Relaxed structures: Fm-3m LiBr(100) on P213 FeSi(100)

5 cells of LiBr(100) on 4 of FeSi(100), with [031] along [010]; the film is strained by +2.2% and +2.2% in the plane and −1.2% along its normal. The learned potential PET-MAD placed the film on the substrate, for up to three pairs of terminations. DFT then relaxed up to 6 Å on each side of the interface, with the rest of the substrate held and the rest of the film rigid, and the same atoms of each slab alone.

The interface (35 Br, 88 Fe, 35 Li and 88 Si atoms), relaxed in r2SCAN+rVV10:
246
Lattice="8.7973 0 0 0 8.7973 0 0 0 56" pbc="T T F"
Si 3.885 1.784 7.191
Si 8.283 1.784 7.191
Fe 1.69 2.608 7.226
Fe 6.089 2.608 7.226
Si 3.885 6.183 7.191
Si 8.283 6.183 7.191
Fe 1.69 7.007 7.226
Fe 6.089 7.007 7.226
Si 1.798 0.404 7.858
Si 6.197 0.404 7.858
Si 1.798 4.802 7.858
Si 6.197 4.802 7.858
Fe 3.938 3.939 8.068
Fe 8.337 3.939 8.068
Fe 3.938 8.338 8.068
Fe 8.337 8.338 8.068
Fe 0.479 1.694 9.299
Fe 4.878 1.694 9.299
Si 2.604 2.604 9.336
Si 7.003 2.604 9.336
Fe 0.479 6.093 9.299
Fe 4.878 6.093 9.299
Si 2.604 7.003 9.336
Si 7.003 7.003 9.336
Si 0.401 3.992 10.162
Si 4.8 3.992 10.162
Si 0.401 8.391 10.162
Si 4.8 8.391 10.162
Fe 2.691 0.493 10.254
Fe 7.09 0.493 10.254
Fe 2.691 4.891 10.254
Fe 7.09 4.891 10.254
Si 3.991 1.797 11.55
Si 8.39 1.797 11.55
Fe 1.706 2.692 11.452
Fe 6.105 2.692 11.452
Si 3.991 6.195 11.55
Si 8.39 6.195 11.55
Fe 1.706 7.09 11.452
Fe 6.105 7.09 11.452
Si 1.798 0.401 12.345
Si 6.197 0.401 12.345
Si 1.798 4.8 12.345
Si 6.197 4.8 12.345
Fe 3.902 3.902 12.441
Fe 8.301 3.902 12.441
Fe 3.902 8.301 12.441
Fe 8.301 8.301 12.441
Fe 0.497 1.703 13.647
Fe 4.895 1.703 13.647
Fe 0.497 6.101 13.647
Fe 4.895 6.101 13.647
Si 2.601 2.601 13.742
Si 6.999 2.601 13.742
Si 2.601 6.999 13.742
Si 6.999 6.999 13.742
Si 0.401 3.997 14.545
Si 4.8 3.997 14.545
Si 0.401 8.396 14.545
Si 4.8 8.396 14.545
Fe 2.696 0.497 14.64
Fe 7.095 0.497 14.64
Fe 2.696 4.895 14.64
Fe 7.095 4.895 14.64
Fe 1.703 2.696 15.846
Fe 6.101 2.696 15.846
Fe 1.703 7.095 15.846
Fe 6.101 7.095 15.846
Si 3.997 1.798 15.941
Si 8.396 1.798 15.941
Si 3.997 6.197 15.941
Si 8.396 6.197 15.941
Si 1.798 0.401 16.744
Si 6.197 0.401 16.744
Si 1.798 4.8 16.744
Si 6.197 4.8 16.744
Fe 3.902 3.902 16.839
Fe 8.301 3.902 16.839
Fe 3.902 8.301 16.839
Fe 8.301 8.301 16.839
Fe 0.497 1.703 18.045
Fe 4.895 1.703 18.045
Fe 0.497 6.101 18.045
Fe 4.895 6.101 18.045
Si 2.601 2.601 18.141
Si 6.999 2.601 18.141
Si 2.601 6.999 18.141
Si 6.999 6.999 18.141
Si 0.401 3.997 18.943
Si 4.8 3.997 18.943
Si 0.401 8.396 18.943
Si 4.8 8.396 18.943
Fe 2.696 0.497 19.038
Fe 7.095 0.497 19.038
Fe 2.696 4.895 19.038
Fe 7.095 4.895 19.038
Fe 1.703 2.696 20.245
Fe 6.101 2.696 20.245
Fe 1.703 7.095 20.245
Fe 6.101 7.095 20.245
Si 3.997 1.798 20.34
Si 8.396 1.798 20.34
Si 3.997 6.197 20.34
Si 8.396 6.197 20.34
Si 1.798 0.401 21.143
Si 6.197 0.401 21.143
Si 1.798 4.8 21.143
Si 6.197 4.8 21.143
Fe 3.902 3.902 21.238
Fe 8.301 3.902 21.238
Fe 3.902 8.301 21.238
Fe 8.301 8.301 21.238
Fe 0.497 1.703 22.444
Fe 4.895 1.703 22.444
Fe 0.497 6.101 22.444
Fe 4.895 6.101 22.444
Si 2.601 2.601 22.539
Si 6.999 2.601 22.539
Si 2.601 6.999 22.539
Si 6.999 6.999 22.539
Si 0.401 3.997 23.342
Si 4.8 3.997 23.342
Si 0.401 8.396 23.342
Si 4.8 8.396 23.342
Fe 2.696 0.497 23.437
Fe 7.095 0.497 23.437
Fe 2.696 4.895 23.437
Fe 7.095 4.895 23.437
Fe 1.703 2.696 24.643
Fe 6.101 2.696 24.643
Fe 1.703 7.095 24.643
Fe 6.101 7.095 24.643
Si 3.997 1.798 24.739
Si 8.396 1.798 24.739
Si 3.997 6.197 24.739
Si 8.396 6.197 24.739
Si 1.792 0.401 25.548
Si 6.189 0.401 25.546
Si 1.794 4.798 25.547
Si 6.192 4.796 25.542
Fe 3.904 3.9 25.629
Fe 8.308 3.904 25.629
Fe 3.904 8.3 25.628
Fe 8.305 8.306 25.629
Fe 0.494 1.708 26.837
Fe 4.887 1.702 26.834
Fe 0.496 6.107 26.833
Fe 4.89 6.096 26.829
Si 2.599 2.614 26.94
Si 6.999 2.611 26.926
Si 2.599 7.015 26.937
Si 6.997 7.016 26.924
Fe 2.69 0.503 27.796
Fe 7.089 0.509 27.791
Si 0.411 4.001 27.784
Si 4.796 3.98 27.766
Fe 2.695 4.904 27.789
Fe 7.101 4.908 27.766
Si 0.398 8.397 27.774
Si 4.794 8.389 27.763
Fe 6.125 2.642 29.004
Fe 1.728 2.65 29.03
Fe 1.72 7.048 29.031
Fe 6.118 7.042 28.999
Si 3.977 1.779 29.249
Si 8.384 1.821 29.223
Si 3.988 6.164 29.191
Si 8.386 6.212 29.185
Si 6.121 4.799 29.814
Si 1.698 0.427 29.867
Si 6.059 0.418 29.863
Si 1.756 4.805 29.889
Fe 3.931 3.965 30.012
Fe 8.284 4.03 30
Fe 3.88 8.336 29.967
Fe 8.23 8.405 29.974
Li 1.547 7.524 31.892
Li 8.213 1.63 32.07
Br 4.037 7.287 32.31
Li 4.135 0.983 32.425
Br 4.661 3.484 32.395
Br 7.874 7.846 32.383
Li 2.168 3.68 32.502
Br 8.405 4.18 32.466
Li 6.239 5.777 32.621
Br 1.736 1.284 33.026
Br 6.144 5.765 35.278
Br 4.484 0.522 35.377
Br 7.828 2.207 35.444
Br 2.578 4.103 35.365
Li 1.599 1.273 35.532
Li 5.202 3.11 35.491
Li 8.794 4.835 35.508
Li 3.47 6.715 35.483
Br 0.888 7.446 35.484
Li 7.082 8.42 35.502
Li 4.38 0.484 38.106
Br 1.741 1.364 38.106
Li 7.899 2.244 38.106
Br 5.26 3.123 38.106
Li 2.621 4.003 38.106
Br 8.779 4.883 38.106
Li 6.14 5.763 38.106
Br 3.5 6.642 38.106
Li 0.861 7.522 38.106
Br 7.019 8.402 38.106
Br 4.38 0.484 40.794
Li 1.741 1.364 40.794
Br 7.899 2.244 40.794
Li 5.26 3.123 40.794
Br 2.621 4.003 40.794
Li 8.779 4.883 40.794
Br 6.14 5.763 40.794
Li 3.5 6.642 40.794
Br 0.861 7.522 40.794
Li 7.019 8.402 40.794
Li 4.38 0.484 43.481
Br 1.741 1.364 43.481
Li 7.899 2.244 43.481
Br 5.26 3.123 43.481
Li 2.621 4.003 43.481
Br 8.779 4.883 43.481
Li 6.14 5.763 43.481
Br 3.5 6.642 43.481
Li 0.861 7.522 43.481
Br 7.019 8.402 43.481
Br 4.379 0.481 46.128
Br 7.898 2.24 46.128
Br 2.62 4 46.128
Br 6.139 5.759 46.128
Br 0.86 7.519 46.128
Li 1.757 1.372 46.207
Li 5.276 3.131 46.207
Li 8.795 4.891 46.207
Li 3.516 6.65 46.207
Li 7.035 8.41 46.207
Li 4.385 0.487 48.671
Li 7.904 2.246 48.671
Li 2.625 4.006 48.671
Li 6.144 5.765 48.671
Li 0.866 7.525 48.671
Br 1.743 1.361 48.891
Br 5.262 3.121 48.891
Br 8.781 4.88 48.891
Br 3.503 6.64 48.891
Br 7.022 8.399 48.891

The strained slab of Fm-3m LiBr(100) alone (35 Br and 35 Li atoms), relaxed in r2SCAN+rVV10:
70
Lattice="8.7973 0 0 0 8.7973 0 0 0 30.24" pbc="T T F"
Br 1.746 1.328 7.026
Br 5.267 3.079 7.027
Br 8.778 4.843 7.026
Br 3.506 6.601 7.025
Br 7.027 8.361 7.028
Li 4.375 0.446 7.249
Li 2.623 3.973 7.247
Li 6.169 5.732 7.248
Li 7.886 2.21 7.251
Li 0.862 7.498 7.252
Li 1.748 1.333 9.699
Li 5.26 3.091 9.692
Li 8.787 4.853 9.704
Li 3.512 6.601 9.693
Li 7.024 8.371 9.702
Br 4.384 0.446 9.787
Br 7.905 2.209 9.786
Br 2.625 3.966 9.785
Br 6.139 5.725 9.785
Br 0.863 7.484 9.787
Li 4.383 0.449 12.429
Br 1.744 1.328 12.429
Li 7.902 2.208 12.429
Br 5.263 3.088 12.429
Li 2.623 3.967 12.429
Br 8.781 4.847 12.429
Li 6.142 5.727 12.429
Br 3.503 6.607 12.429
Li 0.864 7.486 12.429
Br 7.022 8.366 12.429
Br 4.383 0.449 15.117
Li 1.744 1.328 15.117
Br 7.902 2.208 15.117
Li 5.263 3.088 15.117
Br 2.623 3.967 15.117
Li 8.781 4.847 15.117
Br 6.142 5.727 15.117
Li 3.503 6.607 15.117
Br 0.864 7.486 15.117
Li 7.022 8.366 15.117
Li 4.383 0.449 17.805
Br 1.744 1.328 17.805
Li 7.902 2.208 17.805
Br 5.263 3.088 17.805
Li 2.623 3.967 17.805
Br 8.781 4.847 17.805
Li 6.142 5.727 17.805
Br 3.503 6.607 17.805
Li 0.864 7.486 17.805
Br 7.022 8.366 17.805
Br 4.382 0.445 20.452
Li 1.76 1.336 20.531
Br 7.901 2.205 20.452
Li 5.278 3.096 20.531
Br 2.623 3.964 20.452
Li 0 4.855 20.531
Br 6.141 5.723 20.452
Li 3.519 6.615 20.531
Br 0.863 7.483 20.452
Li 7.038 8.374 20.531
Li 4.388 0.451 22.994
Li 7.906 2.211 22.994
Li 2.628 3.97 22.994
Li 6.147 5.73 22.994
Li 0.869 7.489 22.994
Br 1.746 1.326 23.215
Br 5.265 3.085 23.215
Br 8.784 4.845 23.215
Br 3.505 6.604 23.215
Br 7.024 8.364 23.215
